Relaxed surfaces of CaHf4N6 (P2/m)

Miller indices refer to the conventional cell with roughly a = 5.6 Å, b = 3.2 Å, c = 8.3 Å, beta = 88.3°. A slab's termination, or an adsorbate's site, needn't be the most stable one. Unless it was free, the lattice is the bulk crystal's, which may come from another functional.

A (001) slab (4 Ca, 16 Hf and 24 N atoms), relaxed in r2SCAN:
44
Lattice="5.5767 0 0 0 6.4928 0 0 0 31.6679" pbc="T T F"
Ca 0.07 0 7.821
N 1.008 1.54 9.249
N 1.008 4.953 9.249
N 3.904 0 9.285
N 3.819 3.246 9.352
Hf 1.932 3.246 10.074
Hf 2.025 0 10.262
Hf 4.722 1.666 10.316
Hf 4.722 4.827 10.316
N 0.118 3.246 11.629
N 0.123 0 11.697
N 2.924 1.607 11.683
N 2.924 4.886 11.683
Hf 1.079 1.615 13.015
Hf 1.079 4.878 13.015
Hf 3.833 0 13.186
Hf 3.809 3.246 13.175
N 1.936 0 14.018
N 1.936 3.246 14
N 4.83 1.632 14.122
N 4.83 4.861 14.122
Ca 0.258 0 15.843
Ca 0.233 3.246 15.825
N 1.239 1.615 17.546
N 1.239 4.878 17.546
N 4.132 3.246 17.65
N 4.132 0 17.668
Hf 2.259 0 18.493
Hf 2.235 3.246 18.482
Hf 4.989 1.632 18.653
Hf 4.989 4.861 18.653
N 0.374 0 20.039
N 3.144 1.64 19.985
N 0.369 3.246 19.971
N 3.144 4.853 19.985
Hf 1.346 1.581 21.352
Hf 4.044 3.246 21.406
Hf 1.346 4.912 21.352
Hf 4.136 0 21.593
N 2.249 0 22.316
N 5.06 1.706 22.418
N 2.164 3.246 22.383
N 5.06 4.786 22.418
Ca 0.422 3.246 23.847

A (001) slab (2 Ca, 8 Hf and 12 N atoms), relaxed in r2SCAN with the first 7 atoms held:
22
Lattice="3.2464 0 0 0 5.5767 0 0 0 29.9559" pbc="T T F"
Hf 1.623 1.082 13.014
Hf 0 3.822 13.183
N 0 1.939 14.012
N 1.623 4.827 14.122
Ca 0 0.246 15.834
N 1.623 1.241 17.546
N 0 4.13 17.656
Ca 0 5.52 7.628
N 1.623 0.981 9.155
N 0 3.885 9.297
Hf 0 1.996 10.167
Hf 1.623 4.73 10.356
N 0 0.127 11.633
N 1.623 2.907 11.633
Hf 0 2.246 18.554
Hf 1.623 4.993 18.687
N 1.623 3.118 19.91
N 0 0.378 19.963
Hf 1.623 1.301 21.471
Hf 0 4.087 21.506
N 0 2.219 22.283
N 1.623 5.009 22.276
